Relaxed point defects in VW3Ni2Cu2O16 (P2)

Each is one defect in a periodic cell, named by the atoms that it adds and removes. Nearby atoms may have rearranged, and its site needn't be the most stable one. Unless it was free, the lattice is the bulk crystal's, which may come from another functional.

One O vacancy (Cu8Ni8O63V4W12, net moment 0.9 μB), relaxed in r2SCAN:
95
Lattice="9.0645 5.5701 0.0396 9.0645 -5.5701 0.0396 -9.1426 -22.2805 -9.8431" pbc="T T T"
Ni -2.285 -24.211 -9.806
W -4.637 -21.296 -9.772
Ni -2.344 -18.703 -9.799
O 0.98 -20.122 -9.163
O 5.588 -20.12 -9.096
O 0.946 -22.881 -8.951
O -3.39 -20.217 -8.993
O -3.615 -22.913 -8.902
O 5.452 -22.885 -8.908
O 0.936 -17.14 -8.943
O -1.048 -21.668 -8.269
O 3.435 -21.663 -8.22
O -1.205 -18.689 -8.168
O 3.422 -16.125 -8.154
O -1.048 -15.994 -8.246
O 3.257 -18.864 -8.098
O -5.805 -18.839 -8.106
O 7.843 -18.837 -8.083
Cu 2.136 -20.382 -7.375
W -4.577 -17.717 -7.369
W 4.47 -17.777 -7.302
W 9.012 -17.651 -7.329
W -0.031 -17.608 -7.32
Cu 6.818 -14.851 -7.347
Cu -2.251 -14.8 -7.349
Cu 2.191 -14.812 -7.31
O 1.152 -18.807 -6.632
O -3.381 -13.326 -6.598
O 1.144 -13.281 -6.649
O 5.686 -13.256 -6.589
O -3.562 -16.1 -6.489
O 0.975 -16.046 -6.465
O 0.961 -10.503 -6.5
O 5.484 -16.167 -6.444
O -1.041 -11.751 -5.811
O 3.477 -17.356 -5.744
O 7.86 -14.601 -5.711
O 3.494 -11.74 -5.75
O 8.033 -11.714 -5.744
O -1.106 -14.589 -5.55
O 3.379 -14.559 -5.557
O 3.366 -8.978 -5.548
V -0.05 -10.061 -4.998
W 4.527 -15.724 -4.869
Ni 2.22 -13.105 -4.913
Ni 6.83 -13.072 -4.883
W 4.503 -10.146 -4.852
Ni 2.177 -7.499 -4.889
Ni 6.835 -7.519 -4.862
V 9.065 -10.092 -4.837
O 1.045 -9.016 -4.28
O 5.723 -14.603 -4.152
O 1.04 -11.757 -4.106
O 5.745 -9.08 -4.062
O 10.223 -9.055 -4.062
O 5.509 -11.781 -3.963
O 0.992 -6.198 -4
O 5.549 -6.242 -3.992
O 3.468 -10.533 -3.285
O 8.074 -10.533 -3.301
O 3.534 -5.018 -3.314
O 8.062 -4.914 -3.342
O -1.192 -7.711 -3.208
O 3.306 -7.747 -3.154
O 7.881 -7.636 -3.172
O 12.366 -7.705 -3.111
W 9.11 -6.444 -2.579
W 4.53 -6.621 -2.456
Cu 6.866 -9.282 -2.411
W 13.573 -6.595 -2.37
W -0.012 -6.531 -2.437
Cu 2.167 -3.698 -2.426
Cu 6.851 -3.657 -2.419
Cu 11.218 -3.663 -2.379
O 5.712 -2.136 -1.658
O 5.689 -7.731 -1.636
O 10.176 -7.532 -1.619
O 0.981 -4.952 -1.561
O 5.543 -4.951 -1.565
O 10.232 -2.133 -1.586
O 9.995 -4.917 -1.494
O 5.488 0.614 -1.52
O 7.888 -6.174 -0.862
O 8.032 -0.616 -0.866
O 3.274 -3.461 -0.772
O 3.508 -0.607 -0.824
O 12.6 -0.603 -0.846
O 7.876 2.074 -0.758
O 7.945 -3.487 -0.626
O 12.365 -3.42 -0.497
V 8.75 -4.891 -0.111
Ni 11.348 -1.8 0.048
V 9.055 1.046 0.012
W 13.567 1.023 0.035
Ni 11.238 3.7 0.046
